Relaxed surfaces of Al5Si2Be2GaN10 (P21)

Miller indices refer to the conventional cell with roughly a = 6.1 Å, b = 4.9 Å, c = 13.2 Å, beta = 96.6°. A slab's termination, or an adsorbate's site, needn't be the most stable one. Unless it was free, the lattice is the bulk crystal's, which may come from another functional.

A (101) slab (20 Al, 8 Be, 4 Ga, 40 N and 8 Si atoms), relaxed in r2SCAN:
80
Lattice="4.877 0 0 0 15.1248 0 0 0 22.7716" pbc="T T F"
N 0.552 2.964 6.965
N 0.505 6.182 7.093
N 0.731 9.039 7.15
N 0.733 14.989 7.143
Al 2.305 2.924 7.181
Ga 2.331 6.156 7.163
N 0.568 12.155 7.158
Al 2.349 12.126 7.251
Be 2.299 9.114 7.408
Be 2.301 15.064 7.407
Al 0.001 4.52 7.748
Al 0.03 1.402 7.796
N 3.003 4.508 7.793
Si 0.036 7.672 7.846
N 3.135 7.709 7.846
Al 0.032 10.544 7.883
Si 0.041 13.638 7.869
N 3.134 13.658 7.859
N 3 1.411 7.974
N 2.998 10.566 7.99
N 0.669 1.386 9.633
N 0.541 4.548 9.59
Al 2.405 4.508 9.643
N 0.531 7.646 9.597
Al 2.427 7.639 9.649
N 0.53 13.635 9.625
Si 2.413 1.448 9.673
N 0.671 10.546 9.701
Si 2.415 10.598 9.701
Al 2.434 13.627 9.672
N 3.081 9.181 10.445
N 3.07 0.052 10.472
N 2.921 2.918 10.492
Ga 4.874 2.943 10.499
N 2.979 6.062 10.496
Al 4.861 6.086 10.474
Be 4.867 9.134 10.479
N 2.981 12.039 10.52
Al 0.01 12.077 10.527
Be 4.874 15.122 10.458
Al 2.449 0.019 12.244
N 0.542 0.057 12.252
N 0.643 2.915 12.327
Be 2.428 2.962 12.293
N 0.54 6.034 12.276
Al 2.423 6.01 12.297
N 0.483 9.178 12.28
Ga 2.435 9.153 12.272
N 0.631 12.044 12.3
Be 2.436 12.099 12.314
Si 4.853 1.498 13.07
N 3.109 1.55 13.071
Al 4.866 4.457 13.123
Al 4.843 7.589 13.128
Si 4.851 10.648 13.099
N 3.107 10.71 13.139
N 2.968 13.586 13.146
Al 4.873 13.594 13.1
N 2.969 4.45 13.174
N 2.979 7.548 13.182
N 0.56 1.53 14.782
N 0.562 10.685 14.797
Al 2.471 1.552 14.889
N 0.697 4.387 14.926
Si 2.475 4.424 14.925
N 0.696 13.563 14.913
Si 2.48 13.583 14.903
N 0.564 7.588 14.979
Al 2.439 7.576 15.024
Al 2.469 10.694 14.975
Be 4.737 2.982 15.364
Be 4.739 12.157 15.365
Al 4.788 15.095 15.52
N 3.169 3.057 15.622
Ga 4.77 5.94 15.609
Al 4.743 9.172 15.59
N 3.172 12.232 15.629
N 3.007 15.066 15.614
N 2.943 5.914 15.679
N 2.99 9.132 15.807

A (10-1) slab (20 Al, 8 Be, 4 Ga, 40 N and 8 Si atoms), relaxed in r2SCAN:
80
Lattice="4.877 0 0 0 13.8596 0 0 0 25.4347" pbc="T T F"
N 3.024 5.468 7.057
Al 4.806 5.59 7.146
N 0.567 7.237 7.467
Al 2.328 7.036 7.62
N 3.17 2.681 7.664
Be 4.742 2.678 7.917
N 0.697 4.143 7.997
Si 2.47 4.155 8.064
N 3.007 13.493 8.288
Al 4.788 13.543 8.379
Al 2.469 1.356 8.683
N 0.559 1.362 8.791
N 3.175 10.721 8.783
Be 4.739 10.673 9.093
N 2.99 7.61 9.216
Al 4.859 7.681 9.182
N 0.694 12.146 9.262
Si 2.474 12.179 9.268
N 2.902 4.539 9.793
Ga 4.856 4.563 9.834
Ga 2.438 9.365 9.819
N 0.49 9.336 9.941
N 0.54 6.318 10.392
Al 2.415 6.251 10.407
Si 4.851 1.649 10.477
N 3.107 1.698 10.463
N 0.639 3.173 10.977
Be 2.427 3.236 10.964
N 2.965 12.494 10.995
Al 4.873 12.512 11.04
N 0.54 0.381 11.55
Al 2.449 0.349 11.573
N 3.11 9.649 11.644
Si 4.858 9.605 11.623
Al 4.859 6.644 12.146
N 0.628 11.148 12.13
Be 2.432 11.198 12.129
N 2.981 6.61 12.153
N 2.982 3.53 12.72
Al 0 3.564 12.698
N 0.543 8.347 12.715
Al 2.438 8.313 12.737
N 3.067 0.729 13.305
Be 4.87 0.679 13.306
Al 2.42 5.234 13.289
N 0.543 5.267 13.282
N 0.671 2.229 13.791
Si 2.419 2.272 13.812
Al 0.011 11.528 13.862
N 2.978 11.497 13.885
N 0.527 13.243 14.44
Al 2.434 13.225 14.394
Be 4.866 8.641 14.47
N 3.078 8.705 14.457
N 2.979 5.56 15.043
Al 4.854 5.627 15.028
N 0.669 10.18 14.972
Si 2.413 10.228 14.958
N 2.928 2.541 15.493
Ga 4.876 2.512 15.616
N 0.464 7.338 15.642
Ga 2.418 7.315 15.601
N 0.552 4.267 16.219
Si 0.035 13.558 16.166
N 3.132 13.591 16.173
Be 2.301 1.204 16.342
Al 2.42 4.197 16.252
N 2.997 10.516 16.643
N 0.736 1.156 16.652
Al 0.031 10.521 16.752
N 0.568 12.244 17.147
Al 2.35 12.194 17.056
Si 0.032 7.722 17.371
N 3.136 7.734 17.438
Be 2.304 9.199 17.518
Al 4.766 4.842 17.815
N 0.731 9.197 17.771
N 3.006 4.641 17.968
Al 2.367 6.288 18.289
N 0.585 6.409 18.378

A (100) slab (20 Al, 8 Be, 4 Ga, 40 N and 8 Si atoms), relaxed in r2SCAN with the first 32 atoms held:
80
Lattice="4.877 0 0 0 13.1827 0 0 0 26.7737" pbc="T T F"
N 0.672 3.691 11.161
Si 2.424 3.75 11.181
N 3.067 2.136 11.373
Be 4.864 2.092 11.372
N 0.628 11.742 11.79
Be 2.426 11.787 11.791
Si 4.862 10.128 11.982
N 3.11 10.187 12.002
N 0.548 6.601 12.387
Al 2.412 6.558 12.392
N 2.914 4.742 12.563
Ga 4.865 4.767 12.597
N 0.537 1.443 13.018
Al 2.444 1.419 12.983
Al 0.006 12.818 13.188
N 2.976 12.807 13.226
N 0.54 9.47 13.529
Al 2.439 9.449 13.578
N 2.983 7.657 13.791
Al 4.858 7.682 13.784
N 0.64 4.02 14.238
Be 2.416 4.077 14.201
Si 4.865 2.414 14.395
N 3.109 2.468 14.386
N 0.67 12.106 14.79
Si 2.426 12.16 14.781
N 3.078 10.553 14.938
Be 4.855 10.497 14.975
N 0.544 6.917 15.385
Al 2.419 6.891 15.392
Al 0.001 5.124 15.598
N 2.979 5.104 15.647
N 0.574 0.713 7.084
Al 2.358 0.632 7.2
N 3.012 12.137 7.281
Al 4.797 12.243 7.381
N 0.738 3.315 8.24
Si 0.035 1.801 8.365
N 3.134 1.818 8.352
Be 2.306 3.284 8.513
N 0.692 11.339 8.769
Si 2.467 11.369 8.769
N 3.176 9.857 8.96
N 0.563 6.212 9.335
Be 4.743 9.938 9.263
Al 0.042 4.455 9.482
Al 2.321 6.11 9.517
N 3.006 4.389 9.621
N 0.529 1.062 9.945
Al 2.437 1.041 10.011
N 2.967 12.434 10.15
Al 4.876 12.475 10.209
Ga 2.443 9.101 10.505
N 0.493 9.134 10.617
N 3.002 7.263 10.745
Al 4.872 7.294 10.694
N 0.556 1.777 15.935
Al 2.464 1.766 16.042
N 2.994 13.123 16.142
Al 0.024 13.166 16.239
N 0.47 9.816 16.619
Ga 2.427 9.794 16.575
N 2.976 7.965 16.846
Al 4.851 8.019 16.791
Be 4.748 2.86 17.058
N 0.704 4.344 17.219
Si 2.482 4.378 17.228
N 3.173 2.844 17.323
Be 2.316 12.333 17.499
N 0.737 12.421 17.731
Si 0.035 10.923 18.002
N 3.142 10.958 18.06
N 2.948 5.457 18.517
Ga 4.775 5.499 18.452
Al 2.44 7.234 18.537
N 0.563 7.267 18.51
Al 2.373 10.024 19.445
N 0.592 10.162 19.476
Al 4.76 8.523 19.661
N 3.005 8.399 19.886

A (10-2) slab (30 Al, 12 Be, 6 Ga, 60 N and 12 Si atoms), relaxed in r2SCAN with the first 48 atoms held:
120
Lattice="4.877 0 0 0 16.8426 0 0 0 28.1721" pbc="T T F"
N 0.64 15.613 11.243
Be 2.416 15.68 11.257
Be 4.855 6.586 11.676
N 3.078 6.652 11.69
N 0.548 1.9 11.789
Al 2.412 1.866 11.762
Al 0.006 9.487 12.083
N 2.976 9.452 12.101
N 0.476 4.95 12.349
Ga 2.426 4.957 12.306
N 3.067 12.534 12.598
Be 4.864 12.503 12.565
N 0.67 7.844 12.696
Si 2.426 7.889 12.728
Al 0.001 15.415 12.983
N 2.979 15.366 13.003
Al 2.444 10.882 13.213
N 0.537 10.874 13.254
N 2.983 1.636 13.526
Al 4.858 1.659 13.539
N 0.672 13.773 13.559
Si 2.424 13.801 13.615
Si 4.862 4.658 14.024
N 3.11 4.685 14.08
N 0.544 16.822 14.114
Al 2.419 16.8 14.1
Al 0.006 7.577 14.427
N 2.975 7.585 14.386
N 0.54 3.093 14.637
Al 2.439 3.044 14.656
N 3.109 10.615 14.943
Si 4.865 10.57 14.912
N 0.628 5.925 15.042
Be 2.426 5.956 15.074
N 2.914 13.509 15.291
Ga 4.865 13.502 15.333
N 0.537 9.007 15.539
Al 2.445 8.972 15.556
N 0.64 11.807 15.949
N 2.986 16.559 15.85
Al 4.851 16.593 15.877
Be 2.416 11.873 15.963
N 3.078 2.845 16.397
Be 4.855 2.779 16.383
N 0.548 14.936 16.496
Al 2.412 14.902 16.468
N 2.976 5.645 16.807
Al 0.006 5.68 16.789
N 3.18 10.429 7.017
Be 4.753 10.227 7.28
N 3.015 13.225 7.492
Al 4.797 13.234 7.597
N 0.504 8.749 7.691
Ga 2.336 8.951 7.702
N 0.699 11.619 7.944
Si 2.478 11.661 7.967
N 3.169 16.31 7.985
Be 4.741 16.207 8.212
N 3.01 2.296 8.407
Al 4.787 2.324 8.489
Al 2.474 14.706 8.467
N 0.56 14.669 8.57
N 0.7 0.712 8.808
N 2.997 5.471 8.803
Si 2.474 0.719 8.875
Al 4.756 5.484 8.998
Al 2.448 3.81 9.317
Si 4.874 8.441 9.3
N 0.562 3.81 9.35
N 3.124 8.47 9.373
Al 0.002 11.348 9.743
N 2.969 11.36 9.699
Al 2.453 6.829 9.911
N 0.56 6.89 9.944
Si 4.849 14.354 10.249
N 3.106 14.407 10.255
N 0.632 9.713 10.352
Be 2.433 9.76 10.388
N 2.898 0.453 10.624
Ga 4.841 0.456 10.66
N 0.539 12.797 10.831
Al 2.452 12.76 10.841
N 2.976 3.529 11.128
Al 4.84 3.562 11.185
N 0.461 1.158 17.021
Ga 2.406 1.157 16.983
Be 0.001 8.702 17.299
N 3.068 8.747 17.311
N 0.664 4.04 17.381
Si 2.406 4.095 17.392
Al 0.006 11.601 17.697
N 2.978 11.592 17.721
N 0.526 7.09 17.922
Al 2.431 7.097 17.881
N 0.672 9.983 18.306
Si 2.417 10.024 18.313
N 2.995 14.674 18.253
Al 4.87 14.699 18.27
Si 0.034 0.895 18.771
N 3.138 0.902 18.838
N 0.547 13.019 18.866
Al 2.429 13.008 18.898
N 2.994 3.783 19.068
Al 0.029 3.744 19.17
Al 2.356 16.127 19.16
N 0.574 16.158 19.239
Be 2.3 2.248 19.432
N 0.729 2.144 19.661
Si 0.037 6.799 19.65
N 3.134 6.83 19.67
Al 2.347 5.219 20.034
N 2.938 9.701 20.004
N 0.566 5.227 20.127
Ga 0.016 9.637 20.194
Be 2.301 8.152 20.339
Al 4.763 12.516 20.528
N 0.745 7.986 20.612
N 3.002 12.739 20.628
Al 2.317 11.132 21.042
N 0.566 11.077 21.336
